Relaxed crystal structures

Mn3ReO6 (P21/c), relaxed in r2SCAN+U:
{"group": "P2_1/c", "cell": {"a": 5.287, "b": 5.382, "c": 9.412, "beta": 124.54}, "sites": [["Mn", "2a", 0, 0, 0], ["Mn", "4e", 0.2359, 0.0414, 0.7399], ["Re", "2d", 0.5, 0, 0.5], ["O", "4e", 0.1449, 0.0788, 0.2641], ["O", "4e", 0.2416, 0.6708, 0.0543], ["O", "4e", 0.4238, 0.204, 0.074]]}

LiMn2AlO6 (R3), relaxed in r2SCAN+U:
{"group": "R3", "cell": {"a": 4.841, "c": 13.204}, "sites": [["Li", "3a", 0, 0, 0.372], ["Al", "3a", 0, 0, 0.6522], ["Mn", "3a", 0, 0, 0.164], ["Mn", "3a", 0, 0, 0.8508], ["O", "9b", 0.3152, -0.0058, 0.2519], ["O", "9b", 0.6895, 0.9675, 0.7574]]}

LiMn2ScO6 (R3), relaxed in r2SCAN+U:
{"group": "R3", "cell": {"a": 4.944, "c": 14.094}, "sites": [["Li", "3a", 0, 0, 0.374], ["Sc", "3a", 0, 0, 0.6402], ["Mn", "3a", 0, 0, 0.1567], ["Mn", "3a", 0, 0, 0.837], ["O", "9b", 0.3208, 0.0227, 0.2381], ["O", "9b", 0.6819, 0.9694, 0.7538]]}

LiMn2GaO6 (R3), relaxed in r2SCAN+U:
{"group": "R3", "cell": {"a": 4.887, "c": 13.45}, "sites": [["Li", "3a", 0, 0, 0.373], ["Ga", "3a", 0, 0, 0.6493], ["Mn", "3a", 0, 0, 0.1649], ["Mn", "3a", 0, 0, 0.8496], ["O", "9b", 0.317, 0.0074, 0.252], ["O", "9b", 0.6868, 0.9705, 0.7607]]}

Zn2Mn3O8 (C2/m), relaxed in r2SCAN+U:
{"group": "C2/m", "cell": {"a": 9.708, "b": 5.685, "c": 4.921, "beta": 101.57}, "sites": [["Zn", "4i", 0.7072, 0, 0.5978], ["Mn", "2c", 0, 0, 0.5], ["Mn", "4g", 0, 0.2551, 0], ["O", "8j", 0.885, 0.227, 0.6351], ["O", "4i", 0.1007, 0, 0.8683], ["O", "4i", 0.6057, 0, 0.8994]]}

LiMnAlO4 (Imma), relaxed in r2SCAN+U:
{"group": "Imma", "cell": {"a": 5.648, "b": 5.714, "c": 8.053}, "sites": [["Mn", "4a", 0, 0, 0], ["Al", "4d", 0.25, 0.25, 0.75], ["Li", "4e", 0, 0.25, 0.3644], ["O", "8h", 0, 0.9708, 0.2353], ["O", "8i", 0.2253, 0.25, 0.9883]]}

Y2ZnMnO6 (P21/c), relaxed in r2SCAN+U:
{"group": "P2_1/n", "cell": {"a": 5.246, "b": 5.579, "c": 7.515, "beta": 89.69}, "sites": [["Y", "4e", 0.9811, 0.0713, 0.2487], ["Zn", "2c", 0, 0.5, 0], ["Mn", "2b", 0.5, 0, 0], ["O", "4e", 0.1086, 0.4619, 0.26], ["O", "4e", 0.6789, 0.2905, 0.0584], ["O", "4e", 0.2041, 0.184, 0.9477]]}

LiMn2GaO6 (P31c), relaxed in r2SCAN+U:
{"group": "P31c", "cell": {"a": 4.879, "c": 9.063}, "sites": [["Mn", "2a", 0, 0, 0], ["Mn", "2b", "1/3", "2/3", 0.0148], ["Li", "2b", "1/3", "2/3", 0.3222], ["Ga", "2b", "1/3", "2/3", 0.7192], ["O", "6c", 0.0139, 0.3316, 0.1236], ["O", "6c", 0.3001, 0.3484, 0.8877]]}

LiCoMn2O6 (R3), relaxed in r2SCAN+U:
{"group": "R3", "cell": {"a": 4.83, "c": 13.232}, "sites": [["Li", "3a", 0, 0, 0.372], ["Co", "3a", 0, 0, 0.6623], ["Mn", "3a", 0, 0, 0.1672], ["Mn", "3a", 0, 0, 0.8557], ["O", "9b", 0.3147, -0.0022, 0.2553], ["O", "9b", 0.6909, 0.9767, 0.7615]]}

Ca2MnGeO6 (P21/c), relaxed in r2SCAN+U:
{"group": "P2_1/n", "cell": {"a": 5.261, "b": 5.289, "c": 7.445, "beta": 90.02}, "sites": [["Ca", "4e", 0.9928, 0.0369, 0.25], ["Ge", "2c", 0, 0.5, 0], ["Mn", "2b", 0.5, 0, 0], ["O", "4e", 0.0699, 0.4876, 0.249], ["O", "4e", 0.7137, 0.2875, 0.0362], ["O", "4e", 0.2117, 0.2146, 0.9635]]}
